Relaxed surfaces of RbInAs (P21/c)

Miller indices refer to the conventional cell with roughly a = 8.4 Å, b = 6.1 Å, c = 8.1 Å, beta = 94.8°. A slab's termination, or an adsorbate's site, needn't be the most stable one. Unless it was free, the lattice is the bulk crystal's, which may come from another functional.

A (100) slab (8 As, 8 In and 8 Rb atoms), relaxed in r2SCAN+rVV10:
24
Lattice="6.0426 0 0 0 7.8609 0 0 0 30.0395" pbc="T T F"
Rb 0.161 1.819 7.938
Rb 2.861 5.749 7.938
As 3.186 2.477 9.268
As 5.878 6.407 9.268
In 4.277 0.281 10.6
In 4.786 4.212 10.6
In 1.253 3.011 11.198
In 1.768 6.941 11.198
As 0.171 0.818 12.532
As 2.85 4.748 12.532
Rb 3.201 1.461 13.855
Rb 5.863 5.391 13.855
Rb 0.18 1.139 16.184
Rb 2.841 5.07 16.184
As 3.192 1.782 17.507
As 5.872 5.713 17.507
In 4.79 3.52 18.841
In 4.274 7.45 18.841
In 1.256 2.319 19.439
In 1.765 6.249 19.439
As 0.165 0.123 20.772
As 2.857 4.054 20.772
Rb 3.182 0.781 22.102
Rb 5.882 4.712 22.102

A (10-2) slab (12 As, 12 In and 12 Rb atoms), relaxed in r2SCAN+rVV10 with the first 12 atoms held:
36
Lattice="6.0426 0 0 0 17.711 0 0 0 24.5423" pbc="T T F"
In 1.767 0.75 11.604
In 1.254 9.605 11.604
Rb 2.841 4.207 11.706
Rb 0.18 13.062 11.706
As 5.87 2.741 11.816
As 3.194 11.597 11.816
As 2.849 7.724 12.727
As 0.172 16.579 12.727
Rb 5.862 6.258 12.836
Rb 3.202 15.114 12.836
In 4.276 0.86 12.939
In 4.788 9.715 12.939
Rb 0.054 5.525 7.412
Rb 2.967 14.38 7.412
As 3.077 4.255 8.328
As 5.987 13.111 8.328
In 1.4 2.251 8.383
In 1.621 11.106 8.383
As 2.913 0.219 9.113
As 0.108 9.075 9.113
In 4.707 2.321 9.244
Rb 3.143 7.632 9.204
In 4.357 11.176 9.244
Rb 5.92 16.488 9.204
Rb 0.122 2.833 15.338
In 1.685 8.144 15.299
Rb 2.899 11.688 15.338
In 1.336 17 15.299
As 3.13 1.39 15.429
As 5.934 10.246 15.429
As 0.055 6.21 16.214
In 4.421 8.214 16.159
As 2.966 15.065 16.214
In 4.642 17.07 16.159
Rb 3.075 4.94 17.13
Rb 5.989 13.795 17.13

A (101) slab (8 As, 8 In and 8 Rb atoms), relaxed in r2SCAN+rVV10:
24
Lattice="6.0426 0 0 0 11.8513 0 0 0 30.8127" pbc="T T F"
Rb 5.962 1.402 8.453
As 2.941 0.735 9.558
Rb 3.002 3.859 11.12
In 1.271 11.575 11.31
In 4.559 0.355 11.611
As 6.023 2.753 12.213
Rb 0.228 6.38 13.26
As 2.82 11.185 13.43
In 1.915 1.907 14.038
In 4.457 3.147 14.384
As 3.308 5.646 14.609
Rb 5.811 11.012 14.879
Rb 2.79 8.781 15.934
As 0.287 2.297 16.204
In 1.435 4.795 16.429
In 4.936 6.035 16.774
As 5.842 8.608 17.382
Rb 3.249 1.563 17.552
As 3.001 5.19 18.6
In 1.537 7.588 19.202
In 4.293 8.219 19.502
Rb 6.024 4.083 19.693
As 5.962 7.207 21.255
Rb 2.941 6.54 22.359

A (101) slab (12 As, 12 In and 12 Rb atoms), relaxed in r2SCAN+rVV10:
36
Lattice="6.0426 0 0 0 11.8513 0 0 0 36.2726" pbc="T T F"
Rb 5.946 1.626 8.35
As 2.925 0.933 9.443
Rb 2.98 3.997 11.12
In 1.261 11.691 11.147
In 4.546 0.461 11.472
As 6.008 2.841 12.164
As 2.811 11.188 13.247
Rb 0.162 6.379 13.525
In 1.914 1.894 13.944
In 4.438 3.135 14.342
Rb 5.806 10.917 14.648
As 3.216 5.578 14.859
Rb 2.855 8.883 15.967
As 0.292 2.177 16.094
In 1.27 4.703 16.644
In 4.792 5.971 17.033
As 5.875 8.492 17.441
Rb 3.33 1.894 17.514
As 2.854 5.105 18.831
Rb 0.308 11.704 18.759
In 1.77 7.627 19.239
In 4.291 8.895 19.629
As 3.313 11.421 20.178
Rb 5.876 4.714 20.306
As 0.195 8.02 21.414
Rb 2.785 2.681 21.624
In 1.416 10.463 21.93
In 4.935 11.704 22.329
Rb 3.183 7.219 22.748
As 5.832 2.409 23.025
As 2.987 10.756 24.109
In 1.525 1.286 24.801
In 4.283 1.907 25.126
Rb 6.001 9.6 25.153
As 5.946 0.814 26.83
Rb 2.925 0.121 27.922

A (021) slab (32 As, 32 In and 32 Rb atoms), relaxed in r2SCAN+rVV10 with the first 32 atoms held:
96
Lattice="16.5168 0 0 1.2666 16.7953 0 0 0 27.2411" pbc="T T F"
As 3.227 12.777 11.595
As 11.486 12.777 11.595
In 5.424 16.301 11.765
In 13.682 16.301 11.765
In 4.101 7.016 12.657
In 12.36 7.016 12.657
As 6.297 10.54 12.827
As 14.556 10.54 12.827
Rb 6.93 1.449 13.103
Rb 15.189 1.449 13.103
Rb 1.645 9.946 13.065
Rb 9.903 9.946 13.065
As 2.278 0.848 13.326
As 10.536 0.848 13.326
In 3.785 3.176 13.588
In 12.043 3.176 13.588
In 5.107 12.83 13.653
In 13.365 12.83 13.653
As 6.614 15.159 13.915
As 14.872 15.159 13.915
Rb 1.961 14.558 14.138
Rb 10.22 14.558 14.138
Rb 7.247 6.061 14.176
Rb 15.505 6.061 14.176
As 2.594 5.466 14.414
As 10.853 5.466 14.414
In 4.79 8.991 14.584
In 13.049 8.991 14.584
In 4.735 16.501 15.476
In 12.993 16.501 15.476
As 5.664 3.229 15.646
As 13.923 3.229 15.646
Rb 3.465 9.825 7.39
Rb 11.723 9.825 7.39
Rb 6.887 3.69 8.096
Rb 15.145 3.69 8.096
In 3.368 1.336 8.72
In 11.626 1.336 8.72
As 3.181 4.073 8.675
As 11.439 4.073 8.675
As 5.831 11.817 8.745
As 14.09 11.817 8.745
In 4.447 6.467 9.06
In 12.705 6.467 9.06
Rb 7.482 8.754 9.885
Rb 15.74 8.754 9.885
In 4.897 13.969 9.944
In 13.155 13.969 9.944
As 5.728 1.087 10.113
As 13.986 1.087 10.113
Rb 1.874 16.291 10.183
Rb 10.132 16.291 10.183
As 2.959 8.319 10.463
As 11.218 8.319 10.463
In 4.543 10.609 10.782
In 12.801 10.609 10.782
In 4.68 3.484 10.92
In 12.938 3.484 10.92
As 6.114 5.782 11.116
As 14.372 5.782 11.116
Rb 8.04 13.021 11.176
Rb 16.298 13.021 11.176
Rb 1.257 4.966 11.268
Rb 9.516 4.966 11.268
Rb 7.634 11.04 15.973
Rb 15.893 11.04 15.973
Rb 0.852 2.986 16.065
Rb 9.111 2.986 16.065
As 2.778 10.225 16.125
As 11.036 10.225 16.125
In 4.212 12.522 16.321
In 12.471 12.522 16.321
In 4.349 5.398 16.459
In 12.607 5.398 16.459
As 5.932 7.687 16.778
As 14.191 7.687 16.778
As 3.164 14.92 17.128
As 11.422 14.92 17.128
Rb 8.284 16.511 17.058
Rb 16.543 16.511 17.058
In 3.995 2.037 17.297
In 12.253 2.037 17.297
Rb 1.41 7.252 17.356
Rb 9.668 7.252 17.356
In 4.445 9.54 18.181
In 12.703 9.54 18.181
As 3.06 4.19 18.496
As 11.319 4.19 18.496
In 5.524 14.671 18.521
In 13.782 14.671 18.521
As 5.711 11.934 18.566
As 13.969 11.934 18.566
Rb 2.005 12.316 19.146
Rb 10.263 12.316 19.146
Rb 5.427 6.182 19.851
Rb 13.685 6.182 19.851

A (121) slab (16 As, 16 In and 16 Rb atoms), relaxed in r2SCAN+rVV10 with the first 18 atoms held:
48
Lattice="11.8513 0 0 -0.5406 12.4802 0 0 0 26.2222" pbc="T T F"
As 6.241 2.587 11.268
In 0.368 11.414 11.467
Rb 5.154 8.88 11.642
Rb 0.501 7.6 11.937
In 5.287 5.066 12.112
As -0.045 1.413 12.311
Rb 8.523 0.076 12.647
As 9.069 6.605 12.891
In 2.46 2.429 12.985
In 9.392 9.273 13.237
As 2.783 5.098 13.331
Rb 3.329 11.626 13.575
As 0.045 10.289 13.911
In 6.564 6.636 14.11
Rb 11.35 4.103 14.285
Rb 6.697 2.823 14.581
In 11.483 0.289 14.756
As 5.611 9.116 14.955
Rb 0.965 12.25 7.764
As -0.056 8.507 8.04
As 3.734 2.251 8.092
Rb 3.301 8.463 8.081
In 10.419 6.433 8.568
Rb 5.893 12.366 8.872
In 5.49 3.805 9.051
As 5.614 6.324 9.656
In 10.487 10.031 9.65
Rb 1.768 4.424 9.86
In 8.156 7.166 10.36
As 2.865 11.178 10.358
In 3.783 1.361 10.669
Rb 9.348 3.713 10.741
As 8.155 9.826 10.756
As 3.696 1.877 15.466
Rb 2.503 7.99 15.482
In 8.069 10.342 15.553
As 8.987 0.524 15.864
In 3.696 4.536 15.862
Rb 10.084 7.278 16.363
In 1.364 1.672 16.572
As 6.238 5.379 16.567
In 6.362 7.898 17.172
Rb 5.418 11.816 17.35
In 1.433 5.269 17.654
Rb 8.55 3.24 18.141
As 8.117 9.452 18.13
As 0.056 3.196 18.182
Rb 10.346 11.933 18.458

A (12-1) slab (16 As, 16 In and 16 Rb atoms), relaxed in r2SCAN+rVV10 with the first 18 atoms held:
48
Lattice="10.9332 0 0 0.586 13.29 0 0 0 27.5346" pbc="T T F"
In 11.055 11.913 11.899
Rb 0.516 2.106 12.308
As 0.903 7.858 12.367
Rb 4.658 0.865 12.536
As 4.857 8.403 12.476
In 5.638 4.348 12.945
Rb 8.862 5.951 13.332
As 2.27 12.255 13.515
In 2.708 9.511 13.701
In 8.225 1.479 13.833
As 9.249 12.024 14.02
Rb 2.071 5.039 14.203
In 5.295 6.642 14.59
Rb 6.275 10.124 14.999
As 6.076 2.587 15.058
As 10.031 3.131 15.167
Rb 10.418 8.884 15.227
In 11.398 12.366 15.636
Rb 7.885 2.134 7.551
As 9.136 9.29 8.739
In 8.909 11.925 9.039
In 5.126 3.57 9.241
Rb 6.361 7.155 9.407
Rb 10.764 5.821 9.674
As 6.725 13.24 9.659
As 10.161 0.394 9.78
Rb 3.303 11.492 10.12
In 10.798 9.48 10.651
As 7.466 4.196 10.769
In 7.964 1.524 11.014
In 3.155 6.833 11.118
As 3.399 4.109 11.333
Rb 7.364 10.462 11.699
Rb 3.569 0.528 15.836
As 7.534 6.88 16.202
In 7.778 4.156 16.417
In 2.97 9.466 16.521
As 3.468 6.794 16.765
In 0.135 1.509 16.884
Rb 8.216 12.787 17.415
As 0.772 10.595 17.754
Rb 11.103 5.168 17.86
As 4.794 11.039 17.876
Rb 4.572 3.835 18.128
In 5.807 7.419 18.294
In 2.61 12.355 18.496
As 1.797 1.7 18.795
Rb 3.048 8.855 19.983

A (12-1) slab (24 As, 24 In and 24 Rb atoms), relaxed in r2SCAN+rVV10 with the first 18 atoms held:
72
Lattice="10.9332 0 0 0.586 13.29 0 0 0 32.9165" pbc="T T F"
In 5.295 6.642 14.59
Rb 6.275 10.124 14.999
As 6.076 2.587 15.058
As 10.031 3.131 15.167
Rb 10.418 8.884 15.227
In 11.398 12.366 15.636
Rb 3.102 0.68 16.023
As 7.444 6.984 16.206
In 7.882 4.239 16.392
In 3.051 9.498 16.524
As 3.489 6.753 16.711
Rb 7.831 13.057 16.894
In 10.469 1.371 17.281
Rb 0.516 4.853 17.69
As 0.903 10.606 17.749
Rb 4.658 3.613 17.918
As 4.857 11.15 17.858
In 5.638 7.095 18.327
Rb 7.959 2.109 7.581
As 9.214 9.19 8.937
In 8.934 11.82 9.075
In 5.133 3.507 9.297
Rb 6.395 7.144 9.414
Rb 10.851 6.007 9.506
As 6.756 13.218 9.58
As 10.18 0.274 9.839
Rb 3.042 11.256 10.059
As 7.508 4.118 10.712
In 3.154 6.97 10.775
In 7.962 1.434 11.03
In 10.721 9.399 11.003
As 3.436 4.079 11.315
Rb 7.247 10.552 11.721
Rb 0.564 2.215 12.132
In 10.923 11.957 12.075
Rb 4.56 0.863 12.402
As 0.989 7.644 12.49
As 4.885 8.339 12.481
In 5.638 4.329 12.849
Rb 8.841 5.975 13.232
As 2.257 12.198 13.485
In 2.767 9.477 13.648
In 8.232 1.509 13.861
As 9.167 12.061 14.119
Rb 2.108 4.98 14.21
Rb 8.825 8.757 18.706
As 1.767 1.676 18.797
In 2.701 12.228 19.055
In 8.167 4.26 19.269
As 8.676 1.539 19.432
Rb 2.092 7.762 19.685
In 5.295 9.408 20.067
As 6.048 5.398 20.436
As 9.945 6.093 20.426
Rb 6.373 12.874 20.515
In 10.943 1.78 20.842
Rb 10.369 11.522 20.785
Rb 3.686 3.185 21.196
As 7.497 9.658 21.601
In 0.212 4.338 21.913
In 2.972 12.303 21.886
In 7.779 6.767 22.142
As 3.425 9.619 22.204
Rb 7.891 2.481 22.857
As 0.167 0.173 23.077
As 4.178 0.519 23.337
Rb 11.015 7.73 23.411
Rb 4.538 6.593 23.503
In 5.8 10.23 23.62
In 1.999 1.917 23.841
As 1.719 4.547 23.98
Rb 2.974 11.628 25.336

A (111) slab (12 As, 12 In and 12 Rb atoms), relaxed in r2SCAN+rVV10 with the first 14 atoms held:
36
Lattice="9.915 0 0 3.1551 9.7344 0 0 0 27.3583" pbc="T T F"
Rb 3.354 2.377 11.306
Rb 10.078 8.925 12.001
Rb 4.901 8.772 12.243
In 10.121 5.35 12.688
In 6.115 4.457 12.989
As 7.723 6.734 12.995
As 2.555 6.588 13.226
As 7.194 2.157 14.132
As 2.027 2.011 14.363
In 3.634 4.288 14.369
In 9.544 3.395 14.671
Rb 8.004 9.707 15.115
Rb 12.741 9.554 15.357
Rb 6.396 6.368 16.052
Rb 0.687 1.807 7.766
Rb 5.386 1.404 7.942
As 11.185 9.191 8.584
In 9.833 6.929 9.147
In 3.588 8.158 9.122
As 5.977 9.186 9.105
As 10.929 4.667 10.067
In 7.135 6.878 10.176
As 5.697 4.552 10.272
In 3.341 5.865 10.66
Rb 8.474 2.541 10.974
Rb 11.19 6.204 16.385
In 6.409 2.88 16.699
As 4.052 4.193 17.087
In 2.614 1.867 17.182
As 8.736 4.078 17.291
In 6.162 0.587 18.237
In 9.831 1.816 18.212
As 6.927 9.293 18.254
As 11.635 9.288 18.774
Rb 4.363 7.341 19.416
Rb 9.062 6.937 19.593
